Relaxed structures: F-43m ZnTe(111)A on P63/mmc MoS2(0001)

4 cells of ZnTe(111)A on 7 of MoS2(0001), with [10-1] along [5-4-10]; the film is strained by −2.4% and −2.4% in the plane and +1.5% along its normal. The learned potential PET-MAD placed the film on the substrate, for up to three pairs of terminations. DFT then relaxed up to 6 Å on each side of the interface, with the rest of the substrate held and the rest of the film rigid, and the same atoms of each slab alone.

The interface (28 Mo, 56 S, 28 Te and 28 Zn atoms), relaxed in r2SCAN+rVV10:
140
Lattice="-1.5874 8.2483 0 -6.3495 -5.4989 0 0 0 60.48" pbc="T T F"
S -6.351 -1.832 6.895
S -3.176 -1.832 6.895
S -4.763 0.918 6.895
S -1.589 0.918 6.895
S -6.351 3.667 6.895
S -3.176 3.667 6.895
S -1.589 6.417 6.895
Mo -6.352 -3.666 8.451
Mo -4.764 -0.916 8.451
Mo -1.59 -0.916 8.451
Mo -6.352 1.833 8.451
Mo -3.177 1.833 8.451
Mo -4.764 4.583 8.451
Mo -1.59 4.583 8.451
S -6.352 -1.831 10.006
S -3.177 -1.831 10.006
S -4.764 0.918 10.006
S -1.589 0.918 10.006
S -6.352 3.668 10.006
S -3.177 3.668 10.006
S -1.589 6.417 10.006
S -6.349 -3.666 13.056
S -4.762 -0.916 13.056
S -1.587 -0.916 13.056
S -6.349 1.833 13.056
S -3.175 1.833 13.056
S -4.762 4.582 13.056
S -1.587 4.582 13.056
Mo -6.349 -1.833 14.612
Mo -3.175 -1.833 14.612
Mo -4.762 0.916 14.612
Mo -1.587 0.916 14.612
Mo -6.349 3.666 14.612
Mo -3.175 3.666 14.612
Mo -1.587 6.415 14.612
S -6.349 -3.666 16.167
S -4.762 -0.916 16.167
S -1.587 -0.916 16.167
S -6.349 1.833 16.167
S -3.175 1.833 16.167
S -4.762 4.582 16.167
S -1.587 4.582 16.167
S -6.349 -1.833 19.257
S -3.175 -1.833 19.257
S -4.762 0.916 19.257
S -1.587 0.916 19.257
S -6.349 3.666 19.257
S -3.175 3.666 19.257
S -1.587 6.415 19.257
Mo -6.349 -3.666 20.813
Mo -4.762 -0.916 20.813
Mo -1.587 -0.916 20.813
Mo -6.349 1.833 20.813
Mo -3.175 1.833 20.813
Mo -4.762 4.582 20.813
Mo -1.587 4.582 20.813
S -6.349 -1.833 22.369
S -3.175 -1.833 22.369
S -4.762 0.916 22.369
S -1.587 0.916 22.369
S -6.349 3.666 22.369
S -3.175 3.666 22.369
S -1.587 6.415 22.369
S -6.335 -3.666 25.402
S -4.748 -0.92 25.413
S -1.575 -0.927 25.407
S -6.338 1.832 25.413
S -3.17 1.832 25.406
S -4.751 4.581 25.421
S -1.581 4.577 25.414
Mo -1.577 0.912 26.948
Mo -6.339 -1.835 26.962
Mo -3.162 -1.835 26.972
Mo -4.753 0.911 26.967
Mo -6.341 3.664 26.967
Mo -3.166 3.658 26.972
Mo -1.573 6.41 26.965
S -6.35 -3.666 28.503
S -4.753 -0.921 28.527
S -1.563 -0.912 28.511
S -6.338 1.836 28.524
S -3.158 1.816 28.509
S -4.754 4.581 28.537
S -1.578 4.574 28.527
Zn -4.742 4.739 31.675
Zn -1.095 3.471 31.804
Zn -1.838 7.322 31.814
Te -2.752 -1.036 31.93
Te -6.278 0.198 31.916
Te -3.451 2.592 31.94
Te -5.715 -3.983 32
Zn -2.572 -1.237 34.556
Zn -6.514 0.14 34.551
Zn -3.347 2.885 34.561
Zn -5.718 -3.993 34.653
Te -4.94 -1.689 35.547
Te -1.768 1.045 35.54
Te -5.717 2.413 35.548
Te -2.555 5.18 35.507
Zn -4.934 -1.692 38.16
Zn -1.759 1.057 38.16
Zn -5.727 2.432 38.16
Zn -2.553 5.181 38.16
Te -4.14 0.598 39.097
Te -0.965 3.348 39.097
Te -4.934 4.722 39.097
Te -1.759 7.472 39.097
Zn -4.14 0.599 41.726
Zn -0.965 3.348 41.726
Zn -4.934 4.723 41.726
Zn -1.759 7.473 41.726
Te -5.728 -3.984 42.664
Te -2.553 -1.235 42.664
Te -6.521 0.14 42.664
Te -3.346 2.889 42.664
Zn -5.727 -3.983 45.293
Zn -2.553 -1.234 45.293
Zn -6.521 0.141 45.293
Zn -3.346 2.89 45.293
Te -4.934 -1.693 46.231
Te -1.759 1.056 46.231
Te -5.728 2.431 46.231
Te -2.553 5.18 46.231
Zn -4.934 -1.692 48.86
Zn -1.759 1.057 48.86
Zn -5.727 2.432 48.86
Zn -2.553 5.181 48.86
Te -0.971 3.354 49.695
Te -4.142 0.592 49.84
Te -4.934 4.721 49.802
Te -1.759 7.458 49.805
Zn -1.304 3.803 52.177
Zn -4.998 4.857 52.436
Zn -1.92 7.457 52.436
Zn -4.022 0.475 52.479
Te -5.918 -3.859 53.365
Zn -5.849 2.512 53.544
Te -2.534 -1.306 53.62
Te -6.468 0.044 53.649
Te -3.298 2.846 53.578

The strained slab of F-43m ZnTe(111)A alone (28 Te and 28 Zn atoms), relaxed in r2SCAN+rVV10:
56
Lattice="-1.5874 8.2483 0 -6.3495 -5.4989 0 0 0 35.84" pbc="T T F"
Zn -1.097 3.484 7.044
Zn -4.732 4.743 7.043
Zn -1.804 7.315 7.044
Te -5.716 -3.977 7.124
Te -2.715 -1.035 7.064
Te -6.254 0.191 7.064
Te -3.443 2.588 7.063
Zn -2.55 -1.234 9.701
Zn -6.499 0.135 9.702
Zn -3.343 2.862 9.7
Zn -5.716 -3.989 9.792
Te -4.92 -1.692 10.699
Te -1.756 1.042 10.697
Te -5.715 2.414 10.698
Te -2.545 5.164 10.656
Zn -4.921 -1.705 13.312
Zn -1.746 1.044 13.312
Zn -5.715 2.419 13.312
Zn -2.54 5.168 13.312
Te -4.128 0.585 14.249
Te -0.953 3.335 14.249
Te -4.921 4.709 14.249
Te -1.747 7.459 14.249
Zn -4.128 0.586 16.878
Zn -0.953 3.336 16.878
Zn -4.921 4.71 16.878
Zn -1.746 7.46 16.878
Te -5.715 -3.997 17.816
Te -2.54 -1.248 17.816
Te -6.509 0.127 17.816
Te -3.334 2.876 17.816
Zn -5.715 -3.996 20.445
Zn -2.54 -1.247 20.445
Zn -6.509 0.128 20.445
Zn -3.334 2.877 20.445
Te -4.921 -1.706 21.383
Te -1.747 1.043 21.383
Te -5.715 2.418 21.383
Te -2.54 5.168 21.383
Zn -4.921 -1.705 24.012
Zn -1.746 1.044 24.012
Zn -5.715 2.419 24.012
Zn -2.54 5.168 24.012
Te -0.958 3.341 24.847
Te -4.13 0.58 24.992
Te -4.921 4.708 24.954
Te -1.746 7.445 24.957
Zn -1.292 3.79 27.329
Zn -4.01 0.463 27.631
Zn -4.986 4.844 27.588
Zn -1.907 7.444 27.588
Te -5.906 -3.872 28.517
Zn -5.837 2.499 28.696
Te -3.286 2.833 28.73
Te -2.521 -1.319 28.772
Te -6.455 0.032 28.801

The interface (28 Mo, 56 S, 28 Te and 28 Zn atoms), relaxed in r2SCAN+rVV10:
140
Lattice="-1.5874 8.2483 0 -6.3495 -5.4989 0 0 0 64" pbc="T T F"
S -6.351 -1.832 7.499
S -3.176 -1.832 7.499
S -4.763 0.918 7.499
S -1.589 0.918 7.499
S -6.351 3.667 7.499
S -3.176 3.667 7.499
S -1.589 6.417 7.499
Mo -6.352 -3.666 9.055
Mo -4.764 -0.916 9.055
Mo -1.59 -0.916 9.055
Mo -6.352 1.833 9.055
Mo -3.177 1.833 9.055
Mo -4.764 4.583 9.055
Mo -1.59 4.583 9.055
S -6.352 -1.831 10.61
S -3.177 -1.831 10.61
S -4.764 0.918 10.61
S -1.589 0.918 10.61
S -6.352 3.668 10.61
S -3.177 3.668 10.61
S -1.589 6.417 10.61
S -6.349 -3.666 13.66
S -4.762 -0.916 13.66
S -1.587 -0.916 13.66
S -6.349 1.833 13.66
S -3.175 1.833 13.66
S -4.762 4.582 13.66
S -1.587 4.582 13.66
Mo -6.349 -1.833 15.216
Mo -3.175 -1.833 15.216
Mo -4.762 0.916 15.216
Mo -1.587 0.916 15.216
Mo -6.349 3.666 15.216
Mo -3.175 3.666 15.216
Mo -1.587 6.415 15.216
S -6.349 -3.666 16.771
S -4.762 -0.916 16.771
S -1.587 -0.916 16.771
S -6.349 1.833 16.771
S -3.175 1.833 16.771
S -4.762 4.582 16.771
S -1.587 4.582 16.771
S -6.349 -1.833 19.861
S -3.175 -1.833 19.861
S -4.762 0.916 19.861
S -1.587 0.916 19.861
S -6.349 3.666 19.861
S -3.175 3.666 19.861
S -1.587 6.415 19.861
Mo -6.349 -3.666 21.417
Mo -4.762 -0.916 21.417
Mo -1.587 -0.916 21.417
Mo -6.349 1.833 21.417
Mo -3.175 1.833 21.417
Mo -4.762 4.582 21.417
Mo -1.587 4.582 21.417
S -6.349 -1.833 22.973
S -3.175 -1.833 22.973
S -4.762 0.916 22.973
S -1.587 0.916 22.973
S -6.349 3.666 22.973
S -3.175 3.666 22.973
S -1.587 6.415 22.973
S -6.339 -3.656 26.022
S -4.751 -0.915 26.026
S -1.582 -0.903 26.025
S -6.337 1.842 26.015
S -3.162 1.842 26.024
S -4.743 4.594 26.026
S -1.575 4.59 26.022
Mo -6.34 -1.826 27.583
Mo -3.163 -1.825 27.585
Mo -4.754 0.921 27.571
Mo -1.575 0.928 27.583
Mo -6.333 3.672 27.569
Mo -3.16 3.674 27.583
Mo -1.576 6.429 27.568
S -6.324 -3.664 29.125
S -4.753 -0.906 29.14
S -1.572 -0.906 29.138
S -6.338 1.842 29.13
S -3.174 1.835 29.128
S -4.751 4.588 29.139
S -1.575 4.608 29.123
Te -1.516 2.826 32.056
Zn -6.554 -4.193 33.878
Zn -7.196 -0.771 33.875
Zn -3.484 2.456 33.883
Zn -3.096 -1.752 34.53
Te -4.753 0.176 34.697
Te -5.519 4.098 34.694
Te -2.188 6.981 34.698
Te -1.505 2.84 35.541
Zn -4.698 0.11 37.443
Zn -5.482 4.177 37.441
Zn -2.264 6.964 37.444
Zn -1.501 2.836 38.015
Te -5.469 -2.204 38.524
Te -2.295 0.546 38.524
Te -6.263 1.921 38.524
Te -3.088 4.67 38.524
Zn -5.468 -2.203 41.153
Zn -2.294 0.546 41.153
Zn -6.262 1.921 41.153
Zn -3.087 4.67 41.153
Te -6.263 -4.495 42.09
Te -3.088 -1.745 42.09
Te -7.057 -0.371 42.09
Te -3.882 2.379 42.09
Zn -6.262 -4.495 44.719
Zn -3.087 -1.745 44.719
Zn -7.056 -0.37 44.719
Zn -3.881 2.379 44.719
Te -4.676 0.088 45.657
Te -1.501 2.837 45.657
Te -5.469 4.212 45.657
Te -2.295 6.961 45.657
Zn -4.675 0.088 48.286
Zn -1.5 2.837 48.286
Zn -5.468 4.212 48.286
Zn -2.294 6.961 48.286
Te -5.469 -2.204 49.224
Te -2.295 0.546 49.224
Te -6.263 1.921 49.224
Te -3.088 4.67 49.224
Zn -5.471 -2.194 51.845
Zn -2.309 0.568 51.848
Zn -6.25 1.932 51.848
Zn -3.095 4.664 51.849
Te -6.271 -4.499 52.794
Te -3.077 -1.733 52.794
Te -7.069 -0.351 52.796
Te -3.886 2.39 52.762
Zn -6.095 -3.976 55.349
Zn -3.613 -1.828 55.352
Zn -6.713 -0.759 55.356
Zn -3.887 2.4 55.376
Te -4.658 0.168 56.543
Te -1.57 2.839 56.549
Te -5.433 4.182 56.548

The strained slab of F-43m ZnTe(111)A alone (28 Te and 28 Zn atoms), relaxed in r2SCAN+rVV10:
56
Lattice="-1.5874 8.2483 0 -6.3495 -5.4989 0 0 0 38.4" pbc="T T F"
Te -1.499 2.845 6.897
Zn -6.551 -4.161 8.764
Zn -7.196 -0.776 8.763
Zn -3.45 2.465 8.763
Zn -3.086 -1.743 9.471
Te -4.745 0.187 9.604
Te -5.507 4.103 9.6
Te -2.176 6.996 9.604
Te -1.496 2.85 10.439
Zn -4.69 0.118 12.348
Zn -5.473 4.184 12.347
Zn -2.254 6.973 12.348
Zn -1.493 2.844 12.914
Te -5.461 -2.196 13.424
Te -2.286 0.554 13.424
Te -6.254 1.929 13.424
Te -3.08 4.678 13.424
Zn -5.46 -2.195 16.053
Zn -2.285 0.554 16.053
Zn -6.253 1.929 16.053
Zn -3.079 4.678 16.053
Te -6.254 -4.487 16.99
Te -3.08 -1.737 16.99
Te -7.048 -0.363 16.99
Te -3.873 2.387 16.99
Zn -6.253 -4.486 19.619
Zn -3.079 -1.737 19.619
Zn -7.047 -0.362 19.619
Zn -3.872 2.387 19.619
Te -4.667 0.096 20.557
Te -1.492 2.845 20.557
Te -5.461 4.22 20.557
Te -2.286 6.969 20.557
Zn -4.666 0.096 23.186
Zn -1.491 2.845 23.186
Zn -5.46 4.22 23.186
Zn -2.285 6.97 23.186
Te -5.461 -2.196 24.124
Te -2.286 0.554 24.124
Te -6.254 1.929 24.124
Te -3.08 4.678 24.124
Zn -5.462 -2.186 26.745
Zn -2.3 0.577 26.748
Zn -6.241 1.94 26.748
Zn -3.086 4.672 26.749
Te -6.263 -4.491 27.694
Te -3.069 -1.725 27.694
Te -7.06 -0.343 27.696
Te -3.877 2.398 27.662
Zn -6.086 -3.968 30.249
Zn -3.604 -1.819 30.252
Zn -6.704 -0.751 30.256
Zn -3.878 2.408 30.276
Te -4.65 0.176 31.443
Te -1.562 2.847 31.449
Te -5.424 4.19 31.447
